Relaxed structures from a DFT study of an O vacancy holding one H in amorphous Ga2O3

They can include metastable forms and reference structures, such as a clean host or a free molecule. Learned potentials proposed many of the starting structures, and made any amorphous part.

A periodic cell (72 Ga, 1 H and 107 O atoms, charge +1), relaxed in r2SCAN:
180
Lattice="12.7443 0 0 0 12.7443 0 0 0 12.7443" pbc="T T T"
O 1.036 12.293 0.094
O 3.481 11.101 0.282
Ga 7.818 12.114 0.362
O 4.313 3.715 0.633
Ga 8.107 7.111 0.643
O 9.858 7.742 0.583
O 8.931 10.592 0.613
Ga 1.711 10.667 0.611
O 6.201 11.223 0.619
O 10.695 3.633 0.744
O 7.863 5.333 0.723
Ga 11.763 12.559 0.725
O 5.183 6.295 0.793
Ga 6.046 4.548 0.957
O 1.708 5.327 0.962
Ga 8.777 3.732 1.066
Ga 5.977 9.445 1.089
Ga 1.761 1.121 1.24
O 7.009 2.916 1.276
O 12.711 7.575 1.254
O 10.276 0.842 1.38
O 12.696 1.415 1.363
O 11.607 10.877 1.613
Ga 4.646 11.784 1.566
Ga 2.925 4.147 1.738
O 7.096 8.198 1.782
O 7.749 0.295 1.909
Ga 11.012 7.396 1.915
O 3.134 7.687 2.047
Ga 11.236 2.366 2.111
Ga 1.49 6.82 2.109
O 4.973 0.675 2.176
O 1.526 9.966 2.31
Ga 9.767 10.428 2.279
O 2.407 2.551 2.385
O 4.767 10.125 2.443
O 2.49 0.035 2.649
Ga 6.57 1.64 2.561
Ga 4.693 6.543 2.621
O 9.31 3.358 2.76
O 5.949 5.114 2.86
Ga 3.181 9.307 2.945
Ga 9.201 0.76 3.012
O 10.752 8.925 3.004
O 3.335 5.273 3.148
Ga 12.543 10.113 3.118
Ga 3.726 1.543 3.286
O 12.018 3.718 3.257
O 10.585 6.307 3.256
O 8.108 10.009 3.483
O 9.883 11.8 3.619
Ga 10.367 4.539 3.672
Ga 7.088 8.488 3.737
O 5.301 2.492 3.775
O 10.664 1.528 3.938
O 0.991 6.546 3.881
O 5.381 7.769 3.857
O 0.008 11.724 3.973
O 7.709 1.403 4.089
O 8.329 7.234 4.328
Ga 1.596 12.689 4.308
Ga 5.575 4.18 4.386
Ga 10.076 7.894 4.574
Ga 11.519 0.133 4.713
Ga 0.147 2.957 4.67
O 3.126 9.168 4.712
Ga 2.362 5.469 4.787
O 12.713 9.215 4.809
Ga 8.92 10.896 4.945
O 0.362 1.186 5.033
O 3.067 1.319 5.026
O 1.787 3.708 5.001
O 9.477 4.549 5.293
Ga 0.155 7.302 5.401
O 2.584 11.614 5.413
O 9.989 9.537 5.505
Ga 6.957 0.853 5.626
Ga 8.148 5.835 5.587
O 3.379 6.777 5.614
Ga 4.614 8.231 5.585
O 4.237 4.258 5.741
O 6.649 4.862 5.728
O 11.115 6.943 5.825
O 6.381 9.33 5.752
O 5.441 12.434 5.813
Ga 2.01 9.911 6.048
O 7.932 11.987 6.025
Ga 3.059 2.879 6.187
O 11.982 3.622 6.165
O 10.882 11.94 6.221
Ga 11.671 10.11 6.277
Ga 3.709 0.059 6.396
O 1.126 5.825 6.456
Ga 6.429 11.001 6.552
Ga 10.213 3.554 6.704
O 5.704 7.159 6.805
O 1.073 8.251 6.798
O 7.024 2.023 7.025
Ga 5.201 5.36 7.022
O 8.523 7.029 6.961
O 0.566 10.783 7.028
O 3.474 9.156 7.165
O 4.077 1.72 7.306
O 9.837 1.885 7.35
Ga 0.5 4.339 7.319
Ga 2.536 7.065 7.26
Ga 7.142 8.256 7.318
O 2.026 3.326 7.731
Ga 10.294 6.868 7.683
O 11.215 8.871 7.669
O 8.17 9.926 7.83
Ga 10.707 0.045 7.879
O 9.799 4.878 7.953
O 2.909 11.969 7.982
O 3.663 5.769 8.051
O 12.444 0.701 8.215
O 5.66 10.824 8.214
Ga 5.487 2.306 8.303
Ga 1.023 12.03 8.309
Ga 8.225 1.571 8.416
O 5.784 4.162 8.44
Ga 0.073 8.149 8.428
O 11.996 6.469 8.545
Ga 3.868 10.412 8.463
Ga 9.813 9.662 8.812
O 12.399 3.839 8.892
O 11.063 11.112 8.987
O 9.287 0.189 9.112
O 1.979 7.363 9.09
O 6.423 0.963 9.187
O 6.68 8.351 9.198
O 9.628 7.765 9.306
Ga 12.504 2.069 9.482
Ga 2.565 3.081 9.508
Ga 7.081 10.189 9.476
Ga 9.06 4.441 9.572
O 8.206 2.829 9.821
Ga 3.289 6.145 9.8
O 0.409 9.286 9.794
O 7.72 5.632 9.98
O 1.457 1.726 10.102
O 4.226 2.549 10.064
Ga 6.067 4.822 10.15
Ga 12.022 5.373 10.058
Ga 7.994 7.428 10.089
O 3.52 9.622 10.107
O 0.955 11.811 10.154
O 8.792 10.177 10.391
Ga 5.518 0.124 10.497
O 2.438 4.667 10.51
Ga 12.106 10.8 10.526
O 4.999 6.265 10.569
Ga 2.008 8.641 10.551
O 11.084 1.939 10.709
O 3.781 12.261 10.659
Ga 9.945 0.377 10.847
O 10.38 4.824 10.779
O 6.112 11.11 10.779
Ga 2.1 0.244 11.162
O 0.087 6.693 11.264
O 0.093 4.139 11.445
O 2.74 7.092 11.549
Ga 4.428 10.54 11.469
Ga 7.403 2.281 11.623
O 6.177 3.788 11.647
O 11.218 9.382 11.6
O 8.341 0.524 11.745
O 11.213 12.1 11.691
Ga 11.197 3.453 11.803
O 7.909 8.073 11.813
Ga 1.373 5.43 11.889
O 5.826 1.226 11.971
Ga 4.409 2.477 11.977
Ga 9.382 9.357 11.991
Ga 4.504 7.182 12.128
H 8.734 3.055 12.222
Ga 12.493 8.23 12.22
O 1.28 9.313 12.203
O 5.021 8.92 12.35
O 2.823 1.475 12.464

A periodic cell (72 Ga, 1 H and 107 O atoms, charge +1), relaxed in HSE06:
180
Lattice="12.7443 0 0 0 12.7443 0 0 0 12.7443" pbc="T T T"
O 1.047 12.29 0.097
O 3.499 11.1 0.285
Ga 7.84 12.112 0.363
O 4.311 3.725 0.619
Ga 8.125 7.095 0.627
O 9.866 7.728 0.588
O 8.949 10.589 0.612
Ga 1.728 10.67 0.611
O 6.23 11.206 0.618
O 10.671 3.603 0.732
O 7.855 5.325 0.726
Ga 11.765 12.555 0.729
O 5.162 6.293 0.796
Ga 6.037 4.551 0.97
O 1.714 5.334 0.952
Ga 8.756 3.716 1.071
Ga 5.978 9.43 1.074
Ga 1.753 1.128 1.243
O 6.992 2.929 1.305
O 12.713 7.571 1.255
O 10.275 0.821 1.388
O 12.687 1.408 1.361
O 11.617 10.88 1.628
Ga 4.684 11.771 1.554
Ga 2.927 4.152 1.727
O 7.098 8.178 1.754
O 7.746 0.307 1.896
Ga 11.019 7.393 1.919
Ga 11.219 2.354 2.11
Ga 1.49 6.811 2.115
O 3.122 7.692 2.068
O 4.971 0.647 2.209
O 1.538 9.981 2.313
Ga 9.783 10.42 2.275
O 2.418 2.558 2.374
O 4.773 10.11 2.422
Ga 6.559 1.634 2.566
Ga 4.673 6.545 2.622
O 2.464 0.06 2.665
O 9.317 3.355 2.756
O 5.921 5.118 2.865
Ga 9.191 0.74 3.013
O 10.752 8.919 3.001
Ga 3.187 9.313 2.953
O 3.309 5.284 3.139
Ga 12.557 10.124 3.124
Ga 3.715 1.539 3.289
O 12.005 3.699 3.261
O 10.591 6.301 3.254
O 8.102 9.973 3.473
O 9.858 11.781 3.616
Ga 10.365 4.537 3.668
Ga 7.101 8.444 3.694
O 5.287 2.497 3.764
O 5.387 7.768 3.848
O 10.649 1.508 3.931
O 0.984 6.549 3.886
O 0.001 11.725 3.992
O 7.691 1.376 4.087
O 8.339 7.22 4.33
Ga 1.584 12.697 4.316
Ga 5.578 4.174 4.388
Ga 10.079 7.897 4.574
Ga 11.515 0.137 4.722
Ga 0.15 2.966 4.673
O 3.154 9.199 4.721
Ga 2.356 5.48 4.788
O 12.704 9.214 4.805
Ga 8.895 10.865 4.927
O 0.352 1.196 5.023
O 3.066 1.332 5.035
O 1.784 3.72 5.016
O 9.486 4.549 5.294
Ga 0.156 7.31 5.405
O 2.572 11.632 5.424
O 9.991 9.54 5.498
Ga 6.96 0.829 5.631
Ga 8.153 5.827 5.592
O 3.365 6.797 5.605
Ga 4.625 8.231 5.58
O 4.24 4.268 5.737
O 6.656 4.851 5.724
O 11.118 6.956 5.827
O 6.365 9.324 5.781
O 5.437 12.429 5.829
O 7.919 11.957 6.008
Ga 2.027 9.923 6.063
Ga 3.068 2.888 6.19
O 11.992 3.625 6.17
O 10.896 11.945 6.23
Ga 11.675 10.114 6.27
Ga 3.708 0.069 6.398
O 1.126 5.835 6.465
Ga 6.417 10.992 6.562
Ga 10.225 3.563 6.706
O 5.707 7.145 6.792
O 1.072 8.258 6.796
O 7.028 1.985 7.036
Ga 5.203 5.356 7.022
O 8.522 7.03 6.955
O 0.571 10.78 7.035
O 3.469 9.163 7.174
O 4.087 1.726 7.304
O 9.846 1.898 7.35
Ga 0.517 4.337 7.314
Ga 2.537 7.076 7.257
Ga 7.136 8.252 7.313
O 2.038 3.328 7.736
Ga 10.297 6.877 7.678
O 11.215 8.886 7.665
O 8.161 9.924 7.837
Ga 10.719 0.043 7.885
O 9.805 4.885 7.952
O 3.669 5.787 8.045
O 2.908 11.97 7.98
O 12.448 0.701 8.225
O 5.656 10.829 8.225
Ga 5.493 2.303 8.307
Ga 1.025 12.029 8.312
Ga 8.243 1.58 8.415
O 5.78 4.158 8.44
Ga 0.069 8.163 8.424
Ga 3.867 10.418 8.467
O 11.99 6.489 8.554
Ga 9.804 9.666 8.806
O 12.418 3.849 8.893
O 11.053 11.111 8.998
O 9.306 0.208 9.114
O 1.986 7.374 9.086
O 6.429 0.992 9.226
O 6.682 8.345 9.191
O 9.624 7.773 9.289
Ga 12.506 2.078 9.482
Ga 2.56 3.086 9.517
Ga 7.074 10.181 9.478
Ga 9.063 4.453 9.567
O 8.22 2.838 9.812
Ga 3.285 6.149 9.791
O 0.405 9.284 9.802
O 7.718 5.635 9.97
O 1.452 1.735 10.111
O 4.216 2.559 10.073
Ga 6.069 4.82 10.148
Ga 12.024 5.384 10.056
Ga 8 7.429 10.076
O 3.507 9.635 10.107
O 0.95 11.816 10.153
O 8.783 10.163 10.39
Ga 5.512 0.123 10.504
O 2.423 4.68 10.498
Ga 2.005 8.642 10.549
Ga 12.104 10.802 10.527
O 4.99 6.251 10.569
O 11.092 1.947 10.709
O 3.776 12.268 10.666
O 10.384 4.828 10.768
O 6.099 11.107 10.773
Ga 9.956 0.389 10.851
Ga 2.097 0.249 11.167
O 0.091 6.702 11.266
O 0.084 4.159 11.447
O 2.743 7.098 11.54
Ga 4.424 10.537 11.464
Ga 7.394 2.272 11.587
O 6.183 3.778 11.633
O 11.223 9.385 11.611
O 8.347 0.518 11.74
O 11.22 12.108 11.692
Ga 11.195 3.464 11.798
O 7.938 8.056 11.803
Ga 1.371 5.44 11.884
O 5.823 1.226 11.974
Ga 4.408 2.474 11.978
Ga 9.388 9.354 11.985
Ga 4.503 7.176 12.121
H 8.718 3.028 12.226
Ga 12.501 8.236 12.224
O 1.285 9.317 12.206
O 5.024 8.912 12.337
O 2.817 1.478 12.468

A periodic cell (72 Ga and 108 O atoms), relaxed in r2SCAN:
180
Lattice="12.7443 0 0 0 12.7443 0 0 0 12.7443" pbc="T T T"
O 1.057 12.25 0.108
O 3.476 11.077 0.252
Ga 7.837 12.13 0.389
O 4.304 3.746 0.577
O 9.827 7.742 0.593
Ga 1.708 10.612 0.598
O 8.937 10.589 0.623
Ga 8.075 7.123 0.684
O 6.222 11.25 0.697
Ga 11.863 12.592 0.688
O 10.822 4.011 0.758
O 7.828 5.356 0.811
O 5.168 6.316 0.808
O 1.631 5.227 0.93
O 0.123 1.601 0.981
Ga 6.024 4.57 1.004
Ga 8.753 3.739 1.078
Ga 5.97 9.461 1.096
Ga 1.869 1.109 1.17
O 12.698 7.514 1.231
O 6.956 2.979 1.333
O 10.585 0.967 1.582
O 11.618 10.903 1.598
Ga 4.603 11.771 1.567
Ga 11.51 2.599 1.738
Ga 2.928 4.124 1.703
O 7.957 0.461 1.835
O 7.074 8.226 1.816
Ga 10.997 7.346 1.9
O 3.092 7.671 2.013
Ga 1.474 6.748 2.085
O 5.023 0.638 2.196
O 1.507 9.951 2.307
Ga 9.789 10.497 2.284
O 2.467 2.515 2.359
O 4.719 10.111 2.439
Ga 6.615 1.621 2.533
O 2.52 0.002 2.606
Ga 4.649 6.561 2.633
O 9.353 3.172 2.703
O 5.863 5.123 2.897
Ga 3.147 9.274 2.944
O 10.755 8.91 2.978
Ga 9.339 1.077 3.083
O 3.235 5.298 3.097
Ga 12.523 10.108 3.107
O 12.052 3.647 3.206
O 10.533 6.223 3.201
Ga 3.768 1.52 3.284
O 8.114 10.05 3.493
Ga 10.368 4.439 3.596
O 9.909 11.89 3.609
O 5.313 2.472 3.783
Ga 7.059 8.54 3.784
O 0.95 6.524 3.866
O 5.343 7.783 3.874
O 12.735 11.733 3.938
O 7.681 1.397 4.085
O 8.307 7.244 4.296
Ga 1.606 12.645 4.272
O 10.566 1.609 4.411
Ga 5.569 4.149 4.411
Ga 10.04 7.92 4.548
Ga 0.086 2.857 4.661
O 3.05 9.075 4.701
Ga 11.495 0.113 4.75
Ga 2.304 5.425 4.771
O 12.705 9.218 4.808
Ga 8.956 10.965 4.921
O 3.074 1.272 4.996
O 1.741 3.653 4.979
O 0.402 1.121 5.054
O 9.42 4.487 5.182
Ga 0.124 7.302 5.373
O 2.59 11.56 5.372
Ga 8.148 5.817 5.538
O 9.978 9.554 5.479
Ga 6.921 0.816 5.595
O 3.358 6.7 5.639
Ga 4.557 8.203 5.611
O 4.208 4.221 5.736
O 6.624 4.884 5.727
O 11.081 6.946 5.776
O 6.386 9.299 5.75
O 5.437 12.369 5.809
Ga 1.99 9.879 6.046
O 7.939 11.991 6.038
O 11.938 3.617 6.098
Ga 3.029 2.834 6.159
Ga 11.662 10.087 6.285
O 10.895 11.883 6.258
Ga 3.703 0.016 6.371
O 1.081 5.776 6.433
Ga 10.158 3.449 6.571
Ga 6.472 10.964 6.577
O 5.64 7.151 6.844
O 1.061 8.205 6.783
O 8.499 7.018 6.916
O 6.988 1.992 6.984
Ga 5.141 5.346 7.03
O 0.568 10.751 7.043
O 3.477 9.18 7.134
O 4.056 1.683 7.275
Ga 0.459 4.271 7.271
Ga 2.467 6.946 7.269
Ga 7.114 8.217 7.329
O 9.821 1.837 7.352
Ga 10.264 6.831 7.64
O 1.997 3.283 7.704
O 11.204 8.85 7.66
O 9.743 4.827 7.803
O 8.152 9.903 7.836
Ga 10.705 0.043 7.879
O 2.888 11.966 7.959
O 3.603 5.698 8.113
O 5.668 10.802 8.227
O 12.431 0.689 8.263
Ga 8.196 1.493 8.349
Ga 5.468 2.275 8.274
Ga 0.999 12.023 8.314
O 5.758 4.131 8.392
Ga 0.055 8.102 8.421
Ga 3.866 10.424 8.441
O 11.952 6.434 8.501
O 12.357 3.793 8.829
Ga 9.81 9.634 8.816
O 11.061 11.082 9.03
O 9.236 0.1 9.054
O 6.386 0.903 9.139
O 1.909 7.321 9.069
O 6.671 8.321 9.21
O 9.602 7.73 9.268
Ga 8.96 4.419 9.405
Ga 2.539 3.055 9.48
Ga 7.085 10.149 9.494
Ga 12.469 2.077 9.575
O 8.115 2.808 9.674
O 0.377 9.225 9.809
O 7.644 5.618 9.867
Ga 3.187 6.1 9.875
O 4.216 2.577 10.018
Ga 11.933 5.293 9.986
O 1.455 1.693 10.1
Ga 6.02 4.776 10.112
Ga 7.991 7.388 10.097
O 3.511 9.61 10.068
O 0.98 11.756 10.162
O 8.798 10.12 10.403
Ga 5.556 0.066 10.496
O 2.297 4.606 10.542
Ga 2.01 8.63 10.527
O 10.972 1.881 10.642
O 10.246 4.889 10.614
O 4.937 6.176 10.59
Ga 12.111 10.756 10.553
O 3.806 12.219 10.607
Ga 9.923 0.29 10.794
O 6.122 11.054 10.809
Ga 2.139 0.215 11.123
O 0.03 6.55 11.273
O 12.573 3.938 11.352
Ga 4.418 10.501 11.441
Ga 7.443 2.222 11.476
O 2.761 7.152 11.498
O 8.294 0.37 11.636
O 6.183 3.724 11.59
O 11.221 9.328 11.617
Ga 10.745 3.45 11.739
O 11.224 12.084 11.702
O 7.892 8.034 11.819
O 5.861 1.201 11.935
Ga 4.491 2.5 11.925
Ga 1.101 5.125 11.916
Ga 9.384 9.323 12.021
Ga 4.497 7.178 12.115
O 8.956 2.937 12.199
Ga 12.5 8.14 12.181
O 1.253 9.279 12.188
O 5.038 8.916 12.348
O 2.932 1.418 12.411

A periodic cell (72 Ga, 1 H and 107 O atoms, net moment 1 μB), relaxed in r2SCAN:
180
Lattice="12.7443 0 0 0 12.7443 0 0 0 12.7443" pbc="T T T"
O 10.613 7.128 0.244
O 3.544 11.091 0.333
Ga 7.828 12.199 0.414
O 0.812 12.266 0.448
O 10.634 3.514 0.479
O 4.366 3.783 0.523
O 8.16 5.135 0.466
Ga 6.675 9.21 0.538
O 5.259 6.279 0.629
O 0.144 2.157 0.654
Ga 1.761 10.69 0.682
O 9.021 10.718 0.726
O 6.395 11.069 0.794
Ga 11.695 12.205 0.775
Ga 8.736 3.397 0.853
Ga 6.15 4.65 0.927
O 1.822 5.453 1.029
Ga 1.718 1.213 1.065
O 6.925 3.013 1.303
O 0.036 7.701 1.549
Ga 3.062 4.226 1.727
O 11.52 10.572 1.713
Ga 4.823 11.582 1.694
O 7.996 0.647 1.752
O 10.889 0.727 1.848
Ga 11.431 2.483 1.83
Ga 11.016 7.155 2.011
O 6.583 8.207 2.023
O 3.312 7.76 2.13
O 4.997 0.58 2.174
O 2.431 2.604 2.216
Ga 1.644 6.938 2.195
Ga 5.138 6.937 2.444
O 1.617 9.964 2.377
Ga 6.48 1.693 2.509
Ga 9.666 10.357 2.454
O 2.337 0.159 2.583
O 9.358 3.004 2.581
O 6.109 5.311 2.754
O 10.307 8.633 2.894
O 4.681 10.404 3.008
Ga 3.262 9.349 3.143
Ga 12.648 10.026 3.108
Ga 9.199 1.042 3.175
Ga 3.663 1.525 3.172
O 11.903 3.603 3.221
O 3.562 5.18 3.243
O 10.481 6.059 3.293
O 5.142 2.654 3.557
Ga 10.164 4.309 3.62
O 7.996 10.134 3.567
O 9.827 11.872 3.648
Ga 6.916 8.659 3.836
O 1.096 6.508 3.931
O 12.684 11.629 4.013
O 7.484 1.342 4.073
Ga 5.273 4.394 4.149
O 5.31 7.77 4.156
Ga 1.532 12.653 4.236
O 8.178 7.319 4.38
O 10.355 1.572 4.524
Ga 11.402 0.1 4.633
Ga 9.925 7.886 4.601
Ga 0.063 2.928 4.654
O 12.476 9.059 4.697
Ga 2.452 5.4 4.769
O 2.884 8.952 4.846
O 0.276 1.15 4.873
O 3.036 1.299 4.962
O 1.686 3.692 4.954
Ga 8.873 10.996 5.01
O 9.208 4.462 5.204
Ga 0.101 7.254 5.383
O 2.53 11.593 5.357
Ga 7.949 5.879 5.526
O 9.91 9.569 5.466
Ga 6.824 0.811 5.644
O 6.37 5.032 5.579
O 4.079 4.216 5.706
O 3.377 6.662 5.826
O 11.021 6.961 5.846
Ga 4.503 8.235 5.813
O 5.368 12.368 5.888
O 6.333 9.309 5.979
Ga 2.963 2.818 6.132
O 11.88 3.622 6.112
O 7.865 12.022 6.116
Ga 2.042 9.941 6.167
Ga 11.616 10.108 6.168
O 10.825 11.902 6.215
Ga 3.626 0.045 6.348
O 0.954 5.788 6.479
Ga 10.101 3.57 6.571
Ga 6.395 10.993 6.695
O 1.028 8.229 6.804
Ga 5.017 5.356 6.975
O 8.416 6.989 6.995
O 0.496 10.765 6.985
O 6.913 1.951 7.065
O 5.52 7.177 7.145
O 3.528 9.413 7.227
O 4.032 1.7 7.274
Ga 0.372 4.29 7.306
Ga 2.315 6.824 7.325
O 9.809 1.965 7.361
Ga 7.06 8.192 7.493
O 1.867 3.218 7.648
O 11.163 8.997 7.647
Ga 10.629 0.227 7.704
Ga 10.216 6.873 7.685
O 9.846 4.902 7.874
O 8.108 9.967 7.935
O 2.766 12.046 7.962
O 12.401 0.727 8.079
O 3.44 5.45 8.111
Ga 5.392 2.312 8.336
O 5.757 4.154 8.341
Ga 0.897 12.027 8.277
Ga 8.203 1.619 8.36
Ga 12.736 8.25 8.398
O 5.638 10.99 8.394
O 11.905 6.601 8.644
Ga 3.799 10.597 8.63
Ga 9.806 9.733 8.787
O 9.155 0.106 8.857
O 12.374 3.939 8.946
O 2.016 7.362 9.107
O 10.999 11.203 9.231
O 9.559 7.907 9.31
O 6.481 1.18 9.439
Ga 12.476 2.092 9.353
Ga 2.546 3.239 9.404
O 6.729 8.404 9.428
Ga 9.104 4.516 9.495
Ga 7.044 10.242 9.553
O 8.34 2.885 9.715
O 0.476 9.411 9.693
O 7.697 5.697 9.791
Ga 3.288 6.149 9.799
O 1.453 1.861 9.993
O 4.151 2.533 9.98
Ga 6.087 4.835 10.024
Ga 11.999 5.486 10.169
O 3.408 9.631 10.19
O 0.943 11.947 10.173
Ga 8.049 7.472 10.332
O 8.83 10.494 10.444
O 5.014 6.278 10.451
O 3.828 12.2 10.457
Ga 9.705 12.293 10.548
Ga 5.564 0.062 10.556
O 2.467 4.69 10.596
Ga 1.881 8.593 10.642
Ga 12.226 10.76 10.64
O 11.252 1.88 10.655
Ga 2.261 0.405 10.838
O 10.249 5.163 10.79
O 6.112 11.076 10.941
Ga 7.374 2.123 11.267
O 0.25 6.9 11.256
O 6.202 3.68 11.43
O 0.04 4.426 11.534
Ga 4.393 10.466 11.526
O 8.288 0.267 11.558
O 2.792 7.144 11.592
O 11.209 9.336 11.582
O 11.12 11.947 11.764
Ga 4.481 2.529 11.906
O 5.812 1.18 12.017
Ga 11.872 2.932 11.99
Ga 1.461 5.57 11.954
Ga 4.589 7.202 12.018
Ga 9.467 9.643 12.012
O 8.012 8.493 12.117
H 8.657 2.555 12.184
Ga 9.306 6.11 12.177
O 1.097 9.428 12.229
O 2.869 1.376 12.322
O 5.143 8.904 12.272
Ga 12.319 8.141 12.462

A periodic cell (72 Ga, 1 H and 107 O atoms, net moment 1 μB), relaxed in HSE06:
180
Lattice="12.7443 0 0 0 12.7443 0 0 0 12.7443" pbc="T T T"
O 10.602 7.125 0.25
O 3.541 11.088 0.327
Ga 7.838 12.193 0.418
O 10.627 3.499 0.486
O 4.369 3.783 0.511
O 8.157 5.12 0.455
Ga 6.664 9.208 0.521
O 0.81 12.257 0.462
O 5.245 6.272 0.626
O 0.136 2.15 0.672
Ga 1.759 10.682 0.678
O 9.026 10.712 0.73
O 6.398 11.065 0.782
Ga 11.694 12.199 0.773
Ga 8.728 3.388 0.859
Ga 6.148 4.65 0.932
O 1.835 5.454 1.016
Ga 1.715 1.214 1.068
O 6.921 3.016 1.318
O 0.033 7.675 1.534
Ga 3.069 4.227 1.718
O 11.523 10.576 1.73
Ga 4.827 11.585 1.68
O 7.987 0.639 1.757
O 10.882 0.716 1.842
Ga 11.415 2.469 1.839
Ga 11.015 7.152 2.012
O 6.577 8.199 2
O 3.303 7.752 2.145
O 4.994 0.577 2.182
O 2.445 2.607 2.203
Ga 1.637 6.928 2.191
Ga 5.127 6.939 2.436
O 1.614 9.958 2.372
Ga 6.474 1.689 2.513
Ga 9.677 10.35 2.453
O 2.327 0.179 2.595
O 9.357 2.998 2.582
O 6.091 5.317 2.75
O 10.315 8.628 2.9
O 4.669 10.405 2.981
Ga 3.259 9.35 3.139
Ga 12.657 10.047 3.121
Ga 9.19 1.03 3.175
Ga 3.661 1.531 3.172
O 11.892 3.584 3.231
O 3.553 5.173 3.239
O 10.481 6.046 3.277
O 5.139 2.658 3.553
Ga 10.162 4.305 3.617
O 8.004 10.108 3.561
O 9.818 11.858 3.65
Ga 6.933 8.631 3.802
O 1.094 6.518 3.932
O 12.691 11.647 4.014
O 7.474 1.327 4.074
Ga 5.274 4.395 4.147
O 5.32 7.781 4.143
Ga 1.531 12.674 4.246
O 8.191 7.313 4.381
O 10.347 1.556 4.513
Ga 11.402 0.099 4.632
Ga 9.93 7.9 4.607
Ga 0.068 2.937 4.662
O 12.476 9.075 4.702
Ga 2.452 5.413 4.762
O 0.27 1.162 4.873
O 2.909 8.989 4.852
O 3.041 1.317 4.967
O 1.684 3.71 4.972
Ga 8.86 10.981 4.999
O 9.223 4.466 5.209
Ga 0.106 7.267 5.386
O 2.518 11.619 5.375
Ga 7.957 5.876 5.527
O 9.915 9.578 5.47
O 6.382 5.024 5.572
Ga 6.829 0.8 5.65
O 4.086 4.232 5.702
O 3.363 6.683 5.807
O 11.026 6.974 5.842
Ga 4.513 8.238 5.801
O 5.365 12.375 5.904
O 6.322 9.309 5.998
Ga 2.975 2.836 6.134
O 11.89 3.624 6.124
O 7.853 12 6.103
Ga 2.053 9.956 6.176
Ga 11.621 10.114 6.179
O 10.843 11.912 6.221
Ga 3.626 0.061 6.355
O 0.951 5.805 6.488
Ga 10.113 3.588 6.582
Ga 6.381 10.991 6.698
O 1.026 8.239 6.803
Ga 5.03 5.355 6.973
O 8.42 6.992 6.989
O 0.503 10.765 7
O 6.919 1.929 7.077
O 5.531 7.17 7.118
O 3.525 9.413 7.235
O 4.037 1.712 7.275
Ga 0.39 4.298 7.304
Ga 2.321 6.842 7.315
O 9.806 1.978 7.353
Ga 7.06 8.193 7.483
O 11.166 8.999 7.649
Ga 10.634 0.253 7.691
O 1.889 3.242 7.653
Ga 10.219 6.879 7.685
O 9.843 4.91 7.883
O 8.107 9.964 7.943
O 2.769 12.049 7.966
O 12.399 0.728 8.097
O 3.456 5.489 8.095
Ga 5.398 2.309 8.341
O 5.752 4.151 8.344
Ga 0.9 12.033 8.282
Ga 8.213 1.624 8.367
Ga 12.738 8.249 8.398
O 5.636 10.986 8.397
O 11.898 6.607 8.65
Ga 3.799 10.598 8.628
Ga 9.801 9.729 8.784
O 9.181 0.125 8.86
O 12.389 3.942 8.941
O 2.013 7.371 9.1
O 10.983 11.184 9.246
O 9.556 7.908 9.304
O 6.483 1.182 9.449
Ga 12.483 2.1 9.362
Ga 2.548 3.233 9.41
O 6.733 8.395 9.415
Ga 9.1 4.522 9.5
Ga 7.038 10.231 9.551
O 8.344 2.888 9.719
O 0.461 9.398 9.708
O 7.694 5.693 9.802
Ga 3.283 6.156 9.787
O 1.464 1.848 9.976
O 4.153 2.54 9.985
Ga 6.084 4.832 10.025
Ga 11.998 5.481 10.167
O 3.396 9.645 10.188
O 0.941 11.94 10.174
Ga 8.051 7.471 10.324
O 8.82 10.486 10.447
O 5.004 6.265 10.452
O 3.83 12.206 10.462
Ga 9.698 12.273 10.547
Ga 5.566 0.057 10.559
O 2.457 4.698 10.573
Ga 1.88 8.596 10.639
Ga 12.214 10.755 10.639
O 11.277 1.895 10.669
Ga 2.262 0.399 10.835
O 10.251 5.159 10.789
O 6.099 11.068 10.93
Ga 7.368 2.12 11.265
O 0.242 6.887 11.258
O 6.205 3.671 11.42
O 0.046 4.422 11.531
Ga 4.387 10.464 11.522
O 8.288 0.254 11.56
O 2.79 7.141 11.577
O 11.207 9.341 11.606
O 11.118 11.946 11.763
Ga 4.481 2.523 11.904
Ga 1.461 5.57 11.944
O 5.808 1.178 12.012
Ga 11.879 2.938 12.009
Ga 4.583 7.193 12.012
Ga 9.461 9.638 12.012
O 8.001 8.5 12.107
H 8.654 2.516 12.199
Ga 9.309 6.098 12.179
O 1.104 9.412 12.235
O 2.856 1.374 12.318
O 5.132 8.896 12.263
Ga 12.318 8.132 12.457
